Relaxed structures: amorphous Co63B21Ni11Nb5

A learned potential made each cell by melting and quenching, and DFT then relaxed it at 0 K.

A cell of the glass, with its volume free (B21Co62Nb5Ni11), relaxed in r2SCAN:
99
Lattice="9.9678 0 0 0 9.9678 0 0 0 9.9678" pbc="T T T"
Co 3.186 2.675 0.461
Co 2.62 6.391 0.535
B 8.826 8.082 0.463
Co 0.686 2.495 0.622
Co 7.887 2.897 0.559
B 8.314 4.816 0.63
Co 0.251 5.387 0.656
Co 4.139 8.502 0.72
B 2.029 8.572 0.709
Co 5.599 3.084 0.811
Ni 7.725 0.062 0.855
Co 5.355 0.684 0.994
Co 0.177 9.744 0.998
B 2.129 4.409 1.13
Co 5.238 6.407 1.094
Co 2.673 0.611 1.281
B 9.009 1.499 1.378
Co 8.171 6.484 1.693
Co 0.541 7.432 1.863
Co 6.243 8.537 2.119
B 8.515 8.483 2.105
Co 9.329 3.643 2.337
Co 6.942 4.348 2.353
Nb 4.165 4.683 2.48
Co 7.17 1.967 2.592
Co 1.994 2.971 2.637
Co 3.028 7.275 2.585
Co 4.428 2.051 2.692
B 6.454 6.227 2.748
Co 1.424 5.342 2.9
Co 1.758 9.219 2.851
Co 4.219 9.48 2.893
Co 0.315 1.323 2.962
B 5.856 0.583 3.295
B 9.564 6.652 3.41
Co 7.782 9.859 3.365
Ni 5.037 7.202 3.643
Co 7.616 7.457 3.843
Co 9.681 8.779 3.809
Co 2.566 1.082 3.881
B 7.99 3.065 4.016
Co 8.488 5.126 4.152
Co 5.753 3.229 4.4
Co 1.498 7.414 4.363
Co 0.154 3.402 4.572
Co 6.202 5.409 4.731
Co 3.426 5.906 4.68
Ni 4.583 0.941 4.913
Co 9.099 1.272 4.909
Co 3.327 8.758 4.91
Co 5.967 8.938 4.906
Ni 6.843 1.31 5.029
Nb 3.243 3.399 5.046
B 1.277 1.889 5.156
Ni 1.239 5.376 5.313
Co 1 9.834 5.42
Co 9.358 6.922 5.469
B 7.203 7.214 5.732
Co 8.251 9.07 5.853
Co 7.899 3.347 6.027
B 9.388 4.765 6.1
Co 5.016 6.886 6.113
Co 2.784 1.143 6.479
B 6.391 0.013 6.597
Co 2.578 7.19 6.564
B 2.419 9.174 6.849
Co 0.226 1.877 6.89
Co 1.302 3.759 6.851
Co 7.677 5.657 6.905
Co 5.189 1.729 7.022
Co 4.464 9.228 6.984
B 9.565 0.072 7.147
Co 7.928 1.204 7.115
Nb 5.493 4.264 7.095
Co 3.187 5.098 7.151
Ni 0.584 8.327 7.199
B 8.63 7.429 7.291
Co 6.6 8.051 7.473
Co 0.312 5.979 7.556
Co 3.092 2.795 8.024
Nb 9.066 3.939 8.463
B 2.18 6.387 8.456
Co 4.737 6.748 8.512
B 1.055 2.636 8.604
Ni 6.767 2.663 8.569
Ni 8.63 8.974 8.623
Ni 6.39 0.227 8.682
Co 2.86 8.305 8.69
Nb 1.404 0.347 8.825
B 4.983 8.763 8.89
Co 3.968 0.651 9.007
B 4.825 2.613 8.951
Co 9.02 1.374 9.14
Co 1.75 4.492 9.113
Co 8.441 6.5 9.156
Ni 4.146 4.649 9.485
Co 6.595 5.037 9.496
Co 0.647 7.576 9.47
Ni 6.593 7.97 9.849

A cell of the glass, with its volume free (B21Co64Nb5Ni11), relaxed in r2SCAN:
101
Lattice="10.0432 0 0 0 10.0432 0 0 0 10.0432" pbc="T T T"
Co 6.453 6.617 0.04
Co 8.293 1.904 0.06
Co 6.658 3.963 0.193
Co 2.378 8.593 0.192
Co 4.786 9.067 0.184
Co 5.831 1.412 0.383
Ni 7.343 9.049 0.359
B 1.404 0.258 0.526
Co 4.525 5.259 0.558
B 4.011 7.34 0.625
Co 9.934 7.301 0.705
Co 8.696 5.303 0.822
Co 0.378 3.312 0.898
Ni 2.58 3.931 1.335
B 4.344 0.532 1.5
Ni 9.994 1.093 1.683
B 6.728 2.666 1.752
Co 2.463 1.376 1.87
Nb 2.157 6.493 1.893
Co 7.678 7.321 1.885
Co 7.682 0.752 2.01
B 9.044 9.056 1.967
Co 1.115 9.109 2.12
Co 6.656 4.939 2.243
Co 4.659 3.087 2.33
Co 8.615 3.191 2.309
Co 5.213 6.927 2.259
Co 5.931 9.266 2.276
Co 3.545 8.696 2.429
B 5.803 1.34 2.467
B 4.113 5.119 2.544
Co 0.335 4.883 2.782
B 8.53 5.756 2.857
Co 9.788 7.364 3.137
Ni 0.897 2.574 3.385
Ni 4.248 0.74 3.496
B 2.968 2.353 3.634
Co 7.89 8.853 3.741
Co 6.785 2.727 3.845
Co 2.746 4.368 3.819
B 1.945 8.241 3.77
Co 8.872 1.104 3.857
Co 6.936 6.694 4.046
Co 2.03 0.554 4.213
Co 5.414 4.815 4.157
Co 0.112 9.413 4.235
Co 8.066 4.559 4.332
Co 6.496 0.551 4.398
Nb 3.738 6.723 4.396
B 9.131 2.926 4.462
Co 5.445 8.54 4.49
B 3.43 9.08 4.501
B 9.383 6.014 4.653
Ni 1.292 6.515 4.785
Co 4.678 2.638 4.897
Co 0.494 4.192 5.095
B 8.142 1.909 5.566
Co 2.421 2.733 5.627
Co 0.294 1.562 5.745
Co 9.389 7.812 5.737
B 7.243 8.005 5.681
B 2.206 4.969 5.818
Co 4.078 0.443 5.973
Co 8.176 9.94 6.007
Co 4.09 4.617 6.113
Ni 7.868 6.014 6.148
B 4.12 8.313 6.15
Co 6.371 4.064 6.238
Co 5.557 6.623 6.237
Nb 1.728 8.848 6.152
Co 6.352 1.588 6.423
Co 8.662 3.7 6.502
Co 5.938 9.108 6.813
Ni 2.879 6.669 6.867
Nb 0.261 5.717 7.094
Co 4.229 2.591 7.31
Ni 2.169 1.079 7.401
Ni 0.914 3.187 7.521
Co 9.914 9.805 7.588
Co 8.89 1.805 7.697
Nb 8.144 7.863 8.038
Co 2.802 4.44 8.115
Co 3.461 8.968 8.064
Co 5.051 0.691 8.302
Co 6.688 2.81 8.312
Co 5.21 4.85 8.254
Co 7.374 0.348 8.44
Co 7.542 5.332 8.354
Co 5.005 7.213 8.398
Co 0.873 7.698 8.523
B 6.124 8.814 8.819
B 1.54 9.772 8.794
Co 9.103 3.827 8.979
B 9.375 6.153 9.146
Ni 2.896 6.509 9.243
Co 0.663 1.642 9.331
B 2.038 3.138 9.5
Co 3.196 0.931 9.709
Co 4.226 3.085 9.656
Co 1.008 5.168 9.721
Co 9.64 9.494 9.938

A cell of the glass, with its volume free (B21Co62Nb5Ni11), relaxed in r2SCAN:
99
Lattice="9.9606 0 0 0 9.9606 0 0 0 9.9606" pbc="T T T"
Co 1.316 5.151 0.064
Co 3.729 5.248 0.183
Co 6.265 5.154 0.237
Co 8.324 1.705 0.535
B 4.894 6.869 0.514
Co 2.849 7.426 0.542
Co 8.373 8.789 0.571
Co 8.737 4.546 0.674
Co 1.529 1.047 0.84
B 7.886 6.507 0.839
B 2.707 9.402 1.028
Co 4.674 8.913 1.08
B 6.548 9.181 1.302
Ni 4.457 3.054 1.523
Co 0.52 3.184 1.511
Co 0.885 8.702 1.471
Co 5.953 1.129 1.624
B 9.698 0.369 1.686
B 1.631 6.545 1.784
B 2.479 2.473 1.907
Co 6.988 3.238 1.895
Co 6.391 7.318 2.042
Ni 2.536 4.486 2.16
Co 5.005 5.301 2.234
B 4.376 7.247 2.195
Co 3.508 0.785 2.396
Co 0.169 5.37 2.426
Ni 8.827 7.408 2.452
Co 7.859 9.868 2.509
Co 8.938 2.014 2.842
Co 7.57 5.355 2.756
Co 2.868 8.267 2.884
B 0.805 7.469 3.13
Co 1.24 1.286 3.231
B 4.95 1.791 3.338
Nb 5.358 9.332 3.643
Ni 9.871 9.281 3.601
Co 5.642 3.652 3.819
B 3.754 4.786 3.807
Co 3.212 2.834 3.912
Co 0.56 3.554 3.91
Ni 2.172 6.055 3.856
Ni 6.856 1.528 4.004
Co 4.695 6.702 4.132
Co 8.197 3.655 4.354
Co 7.239 7.664 4.367
B 7.912 9.67 4.384
Co 2.9 0.14 4.77
B 3.444 8.156 4.824
Nb 9.505 6.174 4.863
Co 6.665 5.428 4.988
Co 1.443 7.992 5.013
Co 9.065 1.215 5.18
B 0.838 9.871 5.34
Ni 4.772 1.625 5.379
Co 1.472 1.947 5.467
Co 4.483 4.428 5.708
Ni 1.914 4.466 5.692
Co 9.037 8.651 5.784
Co 3.313 6.505 6.046
B 3.212 2.79 6.061
Co 5.02 8.353 6.108
Ni 6.961 9.851 6.06
B 5.297 6.292 6.211
Nb 6.852 2.721 6.314
B 1.418 6.378 6.378
Ni 9.561 3.083 6.596
Co 8.199 4.982 6.619
Co 7.001 7.11 6.847
Co 2.762 8.723 6.839
Co 0.496 0.649 7.227
Co 3.055 0.945 7.216
B 8.977 6.88 7.221
Co 0.612 8.02 7.358
Co 5.428 0.697 7.566
Ni 4.515 2.825 7.614
Co 1.779 2.977 7.597
Co 6.017 4.766 7.689
Co 0.382 5.258 7.7
B 6.221 8.757 7.752
Co 8.186 1.299 7.935
Co 3.165 4.767 7.854
Co 8.305 8.819 8.042
Co 4.777 6.61 8.223
Co 2.36 6.832 8.341
Co 8.08 3.671 8.592
Co 4.31 8.813 8.644
B 1.739 1.352 8.834
Co 8 5.995 8.761
Co 1.97 9.257 9.021
Co 0.102 2.645 9.128
Co 6.588 0.113 9.445
Co 9.807 0.143 9.413
Co 6.282 2.558 9.418
B 4.627 3.683 9.399
Co 6.492 7.661 9.531
Nb 0.056 7.162 9.736
Nb 4.021 1.165 9.757
Co 2.536 3.16 9.86

A cell of the glass, with its volume free (B21Co64Nb5Ni11), relaxed in r2SCAN:
101
Lattice="10.0384 0 0 0 10.0384 0 0 0 10.0384" pbc="T T T"
B 9.85 4.143 0.015
Nb 6.485 2.367 0.166
Nb 1.876 2.459 0.226
Co 3.487 5.943 0.161
Co 3.677 8.551 0.339
Co 4.233 3.567 0.445
Co 1.436 7.422 0.473
Co 7.883 0.129 0.614
Ni 4.084 0.893 0.572
Ni 7.934 4.687 0.613
Co 1.695 9.94 0.559
B 9.919 0.808 0.661
Co 6.111 8.343 0.656
Co 1.519 4.934 0.81
Ni 5.826 5.845 0.969
B 5.905 0.217 1.069
Co 8.273 7.501 1.147
Co 9.76 3.715 1.968
Co 9.92 6.142 2.04
B 7.701 3.422 2.118
Ni 8.519 1.666 2.223
B 2.203 6.35 2.23
Co 4.214 7.024 2.243
Co 9.923 9.261 2.201
B 2.803 0.464 2.277
B 1.766 3.367 2.345
Co 5.774 3.877 2.295
Co 2.405 8.51 2.326
Co 0.929 1.482 2.401
Co 3.58 2.355 2.425
Co 3.555 4.746 2.451
Co 4.712 9.384 2.529
Co 5.911 1.598 2.6
Co 6.458 7.454 2.8
Co 7.684 5.428 2.908
Co 7.344 9.583 2.906
Co 1.397 4.868 3.503
Ni 8.754 7.664 3.551
Co 1.082 7.357 3.757
Co 9.317 0.603 4.122
Co 7.482 3.172 4.097
Co 5.405 5.348 4.101
B 4.954 7.38 4.131
Co 1.547 9.998 4.086
Co 3.986 0.798 4.215
Co 9.882 2.956 4.215
Co 2.133 2.48 4.292
Co 3.167 6.237 4.446
Co 4.861 3.012 4.585
B 3.131 4.228 4.578
Ni 9.502 5.563 4.627
Co 3.373 8.561 4.576
Co 6.688 1.079 4.661
B 9.971 8.759 4.671
B 7.665 4.993 4.905
Co 7.071 6.901 5.003
Ni 5.719 9.044 4.988
B 1.538 8.451 5.449
Ni 8.072 9.059 5.504
Co 8.461 1.479 6.039
Co 1.435 4.634 5.991
Co 8.896 3.829 6.227
Ni 6.395 4.416 6.22
Co 0.299 7.055 6.249
Co 0.723 2.104 6.279
Co 3.144 2.699 6.307
Co 3.972 4.862 6.293
Co 5.088 1.053 6.377
Co 0.134 9.734 6.436
Nb 2.635 0.216 6.519
Nb 5.071 7.005 6.464
Co 2.681 7.31 6.663
B 6.878 0.302 6.752
B 5.06 3.045 6.816
Co 8.07 6.111 6.927
B 9.929 5.325 7.264
Co 6.738 8.458 7.446
Co 6.844 2.354 7.621
B 9.096 2.264 7.799
Co 9.048 8.073 7.813
B 2.132 2.168 7.937
B 3.627 5.921 8.039
Co 4.129 9.21 8.081
Co 8.324 0.329 8.211
Co 0.495 3.637 8.226
Co 1.554 6.06 8.292
Co 4.221 1.967 8.439
Ni 2.909 4.061 8.394
Co 8.125 4.259 8.385
Co 1.547 8.695 8.357
Ni 0.622 0.94 8.552
Nb 5.542 4.687 8.62
B 3.08 7.456 8.72
Co 5.997 0.23 8.924
B 2.712 0.537 8.957
Co 5.095 7.181 8.98
Co 7.333 6.648 9.151
B 7.56 8.71 9.291
Co 9.606 6.075 9.391
Co 9.019 2.34 9.821
Co 9.686 8.847 9.825
